Relaxed structures: P-6m2 GaSe(0001) on I4/mmm Bi2O2Se(112)

6 cells of GaSe(0001) on 2 of Bi2O2Se(112), with [10-10] along [11-1]; the film is strained by +2.9% and −2.6% in the plane and +0.1% along its normal. The learned potential PET-MAD placed the film on the substrate, for up to three pairs of terminations. DFT then relaxed up to 6 Å on each side of the interface, with the rest of the substrate held and the rest of the film rigid, and the same atoms of each slab alone.

The interface (36 Bi, 48 Ga, 36 O and 66 Se atoms), relaxed in r2SCAN+rVV10:
186
Lattice="0 6.7008 0 -10.987 0 0 0 0 67.2" pbc="T T F"
Bi -8.242 0.804 7.418
Bi -2.749 0.804 7.418
Se -5.501 2.231 7.779
Se -0.007 2.231 7.779
O -9.552 5.794 7.756
O -6.933 5.794 7.755
O -4.059 5.794 7.756
O -1.439 5.794 7.755
Bi -8.243 4.15 8.39
Bi -2.75 4.15 8.39
Bi -5.495 6.309 9.342
Bi -0.002 6.309 9.342
Se -8.241 1.183 10.143
Se -2.748 1.183 10.143
O -9.591 4.517 10.161
O -6.894 4.517 10.159
O -4.098 4.517 10.161
O -1.4 4.517 10.159
Bi -5.492 2.854 10.845
Bi 0.001 2.854 10.845
Bi -8.24 5.119 11.94
Bi -2.747 5.119 11.94
Se -5.494 0.055 12.676
Se 0 0.055 12.676
O -9.614 3.405 12.676
O -6.867 3.405 12.676
O -4.12 3.405 12.676
O -1.373 3.405 12.676
Bi -8.24 1.692 13.412
Bi -2.747 1.692 13.412
Bi -5.494 3.993 14.445
Bi 0 3.993 14.445
O -9.614 2.279 15.181
O -6.867 2.279 15.181
O -4.12 2.279 15.181
O -1.373 2.279 15.181
Se -8.24 5.63 15.181
Se -2.747 5.63 15.181
Bi -5.494 0.566 15.917
Bi 0 0.566 15.917
Bi -8.24 2.867 16.951
Bi -2.747 2.867 16.951
O -9.614 1.153 17.686
O -6.867 1.153 17.686
O -4.12 1.153 17.686
O -1.373 1.153 17.686
Se -5.494 4.504 17.686
Se 0 4.504 17.686
Bi -8.24 6.141 18.422
Bi -2.747 6.141 18.422
Bi -5.494 1.741 19.456
Bi 0 1.741 19.456
O -9.614 0.027 20.192
O -6.867 0.027 20.192
O -4.12 0.027 20.192
O -1.373 0.027 20.192
Se -8.24 3.378 20.192
Se -2.747 3.378 20.192
Bi -5.494 5.015 20.928
Bi 0 5.015 20.928
Bi -8.24 0.615 21.962
Bi -2.747 0.615 21.962
Se -5.494 2.252 22.697
Se 0 2.252 22.697
O -9.614 5.602 22.697
O -6.867 5.602 22.697
O -4.12 5.602 22.697
O -1.373 5.602 22.697
Bi -8.24 3.933 23.406
Bi -2.746 3.935 23.405
Bi -5.496 6.165 24.544
Bi -10.983 6.165 24.55
Se -8.24 1.095 25.179
Se -2.745 1.112 25.227
O -9.586 4.49 25.228
O -6.893 4.496 25.226
O -4.092 4.501 25.216
O -1.399 4.495 25.217
Bi -5.483 2.728 26.026
Bi -0.009 2.727 26.027
Bi -8.242 4.836 26.99
Bi -2.743 4.874 26.981
Se -5.475 0.082 27.618
Se -0.015 0.052 27.608
O -9.551 3.193 27.63
O -6.932 3.193 27.624
O -4.055 3.227 27.625
O -1.432 3.228 27.629
Bi -8.241 1.465 27.909
Bi -2.744 1.516 27.96
Se -0.609 1.995 30.931
Se -9.76 5.333 30.917
Se -6.11 5.329 30.918
Se -2.446 5.333 30.925
Se -4.285 1.992 30.985
Se -7.931 1.991 31.083
Ga -2.431 3.136 32.109
Ga -9.806 3.172 32.123
Ga -6.08 3.19 32.14
Ga -7.934 6.426 32.129
Ga -4.283 6.47 32.093
Ga -0.607 6.492 32.073
Ga -2.441 3.138 34.543
Ga -4.275 6.478 34.533
Ga -0.612 6.479 34.523
Ga -9.775 3.136 34.551
Ga -6.1 3.136 34.56
Ga -7.936 6.476 34.552
Se -7.937 1.982 35.696
Se -4.274 1.982 35.696
Se -0.612 1.982 35.696
Se -9.768 5.333 35.696
Se -6.106 5.333 35.696
Se -2.443 5.333 35.696
Se -9.76 3.113 38.98
Se -6.097 3.113 38.98
Se -2.435 3.113 38.98
Se -7.928 6.463 38.98
Se -4.266 6.463 38.98
Se -0.604 6.463 38.98
Ga -9.759 0.91 40.135
Ga -6.097 0.91 40.135
Ga -2.435 0.91 40.135
Ga -7.928 4.261 40.135
Ga -4.266 4.261 40.135
Ga -0.604 4.261 40.135
Ga -9.758 0.915 42.567
Ga -6.096 0.915 42.567
Ga -2.434 0.915 42.567
Ga -7.927 4.265 42.567
Ga -4.265 4.265 42.567
Ga -0.603 4.265 42.567
Se -9.758 3.118 43.722
Se -6.096 3.118 43.722
Se -2.434 3.118 43.722
Se -7.927 6.469 43.722
Se -4.265 6.469 43.722
Se -0.602 6.469 43.722
Se -7.939 1.974 46.996
Se -4.277 1.974 46.996
Se -0.615 1.974 46.996
Se -9.77 5.324 46.996
Se -6.108 5.324 46.996
Se -2.446 5.324 46.996
Ga -9.77 3.124 48.151
Ga -6.108 3.124 48.151
Ga -2.446 3.124 48.151
Ga -7.939 6.474 48.151
Ga -4.277 6.474 48.151
Ga -0.614 6.474 48.151
Ga -9.768 3.131 50.584
Ga -6.106 3.131 50.584
Ga -2.443 3.131 50.584
Ga -7.937 6.481 50.584
Ga -4.274 6.481 50.584
Ga -0.612 6.481 50.584
Se -7.937 1.982 51.739
Se -4.274 1.982 51.739
Se -0.612 1.982 51.739
Se -9.768 5.333 51.739
Se -6.106 5.333 51.739
Se -2.443 5.333 51.739
Se -9.76 3.113 55.023
Se -6.097 3.113 55.023
Se -2.435 3.113 55.023
Se -7.928 6.463 55.023
Se -4.266 6.463 55.023
Se -0.604 6.463 55.023
Ga -9.759 0.912 56.18
Ga -6.096 0.912 56.18
Ga -2.434 0.912 56.18
Ga -7.927 4.262 56.18
Ga -4.265 4.262 56.18
Ga -0.603 4.262 56.18
Ga -9.762 0.91 58.621
Ga -6.1 0.91 58.621
Ga -2.438 0.91 58.621
Ga -7.931 4.26 58.621
Ga -4.269 4.26 58.621
Ga -0.606 4.26 58.621
Se -9.761 3.111 59.779
Se -6.099 3.111 59.779
Se -2.437 3.111 59.779
Se -7.93 6.461 59.779
Se -4.268 6.461 59.779
Se -0.605 6.461 59.779

The strained slab of P-6m2 GaSe(0001) alone (48 Ga and 48 Se atoms), relaxed in r2SCAN+rVV10:
96
Lattice="0 6.7008 0 -10.987 0 0 0 0 43.2" pbc="T T F"
Se -7.934 1.979 7.183
Se -4.271 1.978 7.184
Se -0.61 1.977 7.184
Se -9.766 5.329 7.184
Se -6.104 5.329 7.183
Se -2.441 5.327 7.184
Ga -9.766 3.126 8.341
Ga -6.103 3.126 8.341
Ga -2.441 3.125 8.341
Ga -7.935 6.478 8.341
Ga -4.272 6.476 8.34
Ga -0.611 6.475 8.341
Ga -9.767 3.129 10.779
Ga -6.105 3.129 10.779
Ga -2.442 3.128 10.779
Ga -7.936 6.479 10.779
Ga -4.274 6.479 10.78
Ga -0.611 6.479 10.78
Se -7.936 1.979 11.935
Se -4.273 1.979 11.935
Se -0.611 1.979 11.935
Se -9.767 5.329 11.935
Se -6.105 5.329 11.935
Se -2.442 5.329 11.935
Se -9.759 3.109 15.219
Se -6.096 3.109 15.219
Se -2.434 3.109 15.219
Se -7.927 6.46 15.219
Se -4.265 6.46 15.219
Se -0.603 6.46 15.219
Ga -9.758 0.907 16.373
Ga -6.096 0.907 16.373
Ga -2.434 0.907 16.373
Ga -7.927 4.257 16.373
Ga -4.265 4.257 16.373
Ga -0.603 4.257 16.373
Ga -9.757 0.911 18.806
Ga -6.095 0.911 18.806
Ga -2.433 0.911 18.806
Ga -7.926 4.262 18.806
Ga -4.264 4.262 18.806
Ga -0.602 4.262 18.806
Se -9.757 3.115 19.96
Se -6.095 3.115 19.96
Se -2.433 3.115 19.96
Se -7.926 6.465 19.96
Se -4.264 6.465 19.96
Se -0.601 6.465 19.96
Se -7.938 1.971 23.234
Se -4.276 1.971 23.234
Se -0.614 1.971 23.234
Se -9.769 5.321 23.234
Se -6.107 5.321 23.234
Se -2.445 5.321 23.234
Ga -9.769 3.12 24.389
Ga -6.107 3.12 24.389
Ga -2.445 3.12 24.389
Ga -7.938 6.471 24.389
Ga -4.276 6.471 24.389
Ga -0.613 6.471 24.389
Ga -9.767 3.128 26.822
Ga -6.105 3.128 26.822
Ga -2.442 3.128 26.822
Ga -7.936 6.478 26.822
Ga -4.274 6.478 26.822
Ga -0.611 6.478 26.822
Se -7.936 1.979 27.977
Se -4.273 1.979 27.977
Se -0.611 1.979 27.977
Se -9.767 5.329 27.977
Se -6.105 5.329 27.977
Se -2.442 5.329 27.977
Se -9.759 3.109 31.261
Se -6.096 3.109 31.261
Se -2.434 3.109 31.261
Se -7.927 6.46 31.261
Se -4.265 6.46 31.261
Se -0.603 6.46 31.261
Ga -9.758 0.909 32.419
Ga -6.095 0.909 32.419
Ga -2.433 0.909 32.419
Ga -7.926 4.259 32.419
Ga -4.264 4.259 32.419
Ga -0.602 4.259 32.419
Ga -9.761 0.906 34.859
Ga -6.099 0.906 34.859
Ga -2.437 0.906 34.859
Ga -7.93 4.257 34.859
Ga -4.268 4.257 34.859
Ga -0.605 4.257 34.859
Se -9.76 3.107 36.017
Se -6.098 3.107 36.017
Se -2.436 3.107 36.017
Se -7.929 6.457 36.017
Se -4.267 6.457 36.017
Se -0.604 6.457 36.017

The interface (36 Bi, 48 Ga, 36 O and 66 Se atoms), relaxed in r2SCAN+rVV10:
186
Lattice="0 6.7008 0 -10.987 0 0 0 0 67.2" pbc="T T F"
Bi -8.242 0.804 7.423
Bi -2.749 0.804 7.423
Se -5.501 2.231 7.784
Se -0.007 2.231 7.784
O -9.552 5.794 7.761
O -6.933 5.794 7.76
O -4.059 5.794 7.761
O -1.439 5.794 7.76
Bi -8.243 4.15 8.395
Bi -2.75 4.15 8.395
Bi -5.495 6.309 9.347
Bi -0.002 6.309 9.347
Se -8.241 1.183 10.148
Se -2.748 1.183 10.148
O -9.591 4.517 10.166
O -6.894 4.517 10.163
O -4.098 4.517 10.166
O -1.4 4.517 10.163
Bi -5.492 2.854 10.849
Bi 0.001 2.854 10.849
Bi -8.24 5.119 11.945
Bi -2.747 5.119 11.945
Se -5.494 0.055 12.68
Se 0 0.055 12.68
O -9.614 3.405 12.68
O -6.867 3.405 12.68
O -4.12 3.405 12.68
O -1.373 3.405 12.68
Bi -8.24 1.692 13.416
Bi -2.747 1.692 13.416
Bi -5.494 3.993 14.45
Bi 0 3.993 14.45
O -9.614 2.279 15.186
O -6.867 2.279 15.186
O -4.12 2.279 15.186
O -1.373 2.279 15.186
Se -8.24 5.63 15.186
Se -2.747 5.63 15.186
Bi -5.494 0.566 15.921
Bi 0 0.566 15.921
Bi -8.24 2.867 16.955
Bi -2.747 2.867 16.955
O -9.614 1.153 17.691
O -6.867 1.153 17.691
O -4.12 1.153 17.691
O -1.373 1.153 17.691
Se -5.494 4.504 17.691
Se 0 4.504 17.691
Bi -8.24 6.141 18.427
Bi -2.747 6.141 18.427
Bi -5.494 1.741 19.461
Bi 0 1.741 19.461
O -9.614 0.027 20.197
O -6.867 0.027 20.197
O -4.12 0.027 20.197
O -1.373 0.027 20.197
Se -8.24 3.378 20.197
Se -2.747 3.378 20.197
Bi -5.494 5.015 20.932
Bi 0 5.015 20.932
Bi -8.24 0.615 21.966
Bi -2.747 0.615 21.966
Se -5.494 2.252 22.702
Se 0 2.252 22.702
O -9.614 5.602 22.702
O -6.867 5.602 22.702
O -4.12 5.602 22.702
O -1.373 5.602 22.702
Bi -8.239 3.933 23.411
Bi -2.746 3.935 23.41
Bi -10.982 6.166 24.553
Bi -5.496 6.165 24.55
Se -8.238 1.094 25.181
Se -2.744 1.113 25.234
O -9.586 4.492 25.232
O -6.891 4.494 25.232
O -4.092 4.499 25.221
O -1.398 4.496 25.221
Bi -5.481 2.727 26.032
Bi -0.009 2.727 26.032
Bi -8.24 4.833 26.995
Bi -2.743 4.876 26.985
Se -5.473 0.073 27.62
Se -0.015 0.06 27.615
O -9.548 3.191 27.634
O -6.931 3.19 27.63
O -4.055 3.229 27.63
O -1.432 3.229 27.633
Bi -8.239 1.461 27.91
Bi -2.744 1.519 27.968
Se -0.764 1.983 30.948
Se -9.918 5.321 30.922
Se -6.269 5.318 30.922
Se -2.602 5.322 30.93
Se -4.44 1.981 30.974
Se -8.091 1.98 31.092
Ga -2.594 3.123 32.115
Ga -9.962 3.166 32.132
Ga -6.232 3.175 32.141
Ga -8.092 6.413 32.135
Ga -4.44 6.465 32.092
Ga -0.762 6.476 32.082
Ga -2.599 3.124 34.549
Ga -4.432 6.464 34.535
Ga -0.768 6.465 34.53
Ga -9.932 3.122 34.558
Ga -6.256 3.122 34.562
Ga -8.093 6.462 34.557
Se -8.093 1.968 35.701
Se -4.431 1.968 35.701
Se -0.769 1.968 35.701
Se -9.925 5.319 35.701
Se -6.262 5.319 35.701
Se -2.6 5.319 35.701
Se -9.937 0.824 38.975
Se -6.274 0.824 38.975
Se -2.612 0.824 38.975
Se -8.106 4.175 38.975
Se -4.443 4.175 38.975
Se -0.781 4.175 38.975
Ga -8.105 1.974 40.13
Ga -4.443 1.974 40.13
Ga -0.781 1.974 40.13
Ga -9.937 5.325 40.13
Ga -6.274 5.325 40.13
Ga -2.612 5.325 40.13
Ga -8.103 1.981 42.563
Ga -4.441 1.981 42.563
Ga -0.778 1.981 42.563
Ga -9.934 5.332 42.563
Ga -6.272 5.332 42.563
Ga -2.61 5.332 42.563
Se -9.934 0.833 43.718
Se -6.272 0.833 43.718
Se -2.61 0.833 43.718
Se -8.103 4.183 43.718
Se -4.441 4.183 43.718
Se -0.778 4.183 43.718
Se -8.095 1.963 47.002
Se -4.433 1.963 47.002
Se -0.77 1.963 47.002
Se -9.926 5.313 47.002
Se -6.264 5.313 47.002
Se -2.601 5.313 47.002
Ga -9.926 3.111 48.157
Ga -6.264 3.111 48.157
Ga -2.601 3.111 48.157
Ga -8.095 6.462 48.157
Ga -4.432 6.462 48.157
Ga -0.77 6.462 48.157
Ga -9.925 3.115 50.589
Ga -6.262 3.115 50.589
Ga -2.6 3.115 50.589
Ga -8.094 6.466 50.589
Ga -4.431 6.466 50.589
Ga -0.769 6.466 50.589
Se -8.093 1.968 51.744
Se -4.431 1.968 51.744
Se -0.769 1.968 51.744
Se -9.925 5.319 51.744
Se -6.262 5.319 51.744
Se -2.6 5.319 51.744
Se -9.937 0.824 55.018
Se -6.274 0.824 55.018
Se -2.612 0.824 55.018
Se -8.106 4.175 55.018
Se -4.443 4.175 55.018
Se -0.781 4.175 55.018
Ga -8.104 1.975 56.175
Ga -4.442 1.975 56.175
Ga -0.78 1.975 56.175
Ga -9.936 5.325 56.175
Ga -6.273 5.325 56.175
Ga -2.611 5.325 56.175
Ga -8.108 1.969 58.615
Ga -4.446 1.969 58.615
Ga -0.784 1.969 58.615
Ga -9.939 5.319 58.615
Ga -6.277 5.319 58.615
Ga -2.615 5.319 58.615
Se -9.938 0.82 59.774
Se -6.276 0.82 59.774
Se -2.614 0.82 59.774
Se -8.107 4.17 59.774
Se -4.445 4.17 59.774
Se -0.783 4.17 59.774

The strained slab of P-6m2 GaSe(0001) alone (48 Ga and 48 Se atoms), relaxed in r2SCAN+rVV10:
96
Lattice="0 6.7008 0 -10.987 0 0 0 0 43.2" pbc="T T F"
Se -8.092 1.965 7.19
Se -4.429 1.964 7.189
Se -0.769 1.966 7.189
Se -9.922 5.317 7.188
Se -6.262 5.316 7.188
Se -2.599 5.315 7.19
Ga -9.924 3.115 8.345
Ga -6.26 3.114 8.345
Ga -2.6 3.115 8.346
Ga -8.092 6.465 8.345
Ga -4.431 6.463 8.347
Ga -0.767 6.463 8.345
Ga -9.923 3.114 10.785
Ga -6.261 3.115 10.783
Ga -2.599 3.115 10.785
Ga -8.092 6.465 10.783
Ga -4.431 6.465 10.784
Ga -0.768 6.465 10.784
Se -8.092 1.965 11.94
Se -4.43 1.965 11.94
Se -0.768 1.965 11.94
Se -9.924 5.315 11.94
Se -6.261 5.315 11.94
Se -2.599 5.315 11.94
Se -9.936 0.821 15.214
Se -6.274 0.821 15.214
Se -2.611 0.821 15.214
Se -8.105 4.171 15.214
Se -4.442 4.171 15.214
Se -0.78 4.171 15.214
Ga -8.104 1.971 16.369
Ga -4.442 1.971 16.369
Ga -0.78 1.971 16.369
Ga -9.936 5.321 16.369
Ga -6.273 5.321 16.369
Ga -2.611 5.321 16.369
Ga -8.102 1.978 18.802
Ga -4.44 1.978 18.802
Ga -0.777 1.978 18.802
Ga -9.933 5.328 18.802
Ga -6.271 5.328 18.802
Ga -2.609 5.328 18.802
Se -9.933 0.829 19.957
Se -6.271 0.829 19.957
Se -2.609 0.829 19.957
Se -8.102 4.179 19.957
Se -4.44 4.179 19.957
Se -0.777 4.179 19.957
Se -8.094 1.96 23.241
Se -4.432 1.96 23.241
Se -0.769 1.96 23.241
Se -9.925 5.31 23.241
Se -6.263 5.31 23.241
Se -2.6 5.31 23.241
Ga -9.925 3.108 24.395
Ga -6.263 3.108 24.395
Ga -2.6 3.108 24.395
Ga -8.094 6.458 24.395
Ga -4.431 6.458 24.395
Ga -0.769 6.458 24.395
Ga -9.924 3.112 26.828
Ga -6.261 3.112 26.828
Ga -2.599 3.112 26.828
Ga -8.092 6.462 26.828
Ga -4.43 6.462 26.828
Ga -0.768 6.462 26.828
Se -8.092 1.965 27.982
Se -4.43 1.965 27.982
Se -0.768 1.965 27.982
Se -9.924 5.315 27.982
Se -6.261 5.315 27.982
Se -2.599 5.315 27.982
Se -9.936 0.821 31.256
Se -6.274 0.821 31.256
Se -2.611 0.821 31.256
Se -8.105 4.171 31.256
Se -4.442 4.171 31.256
Se -0.78 4.171 31.256
Ga -8.104 1.971 32.413
Ga -4.441 1.971 32.413
Ga -0.779 1.971 32.413
Ga -9.935 5.322 32.413
Ga -6.272 5.322 32.413
Ga -2.61 5.322 32.413
Ga -8.107 1.966 34.854
Ga -4.445 1.966 34.854
Ga -0.783 1.966 34.854
Ga -9.938 5.316 34.854
Ga -6.276 5.316 34.854
Ga -2.614 5.316 34.854
Se -9.937 0.816 36.012
Se -6.275 0.816 36.012
Se -2.613 0.816 36.012
Se -8.106 4.167 36.012
Se -4.444 4.167 36.012
Se -0.782 4.167 36.012
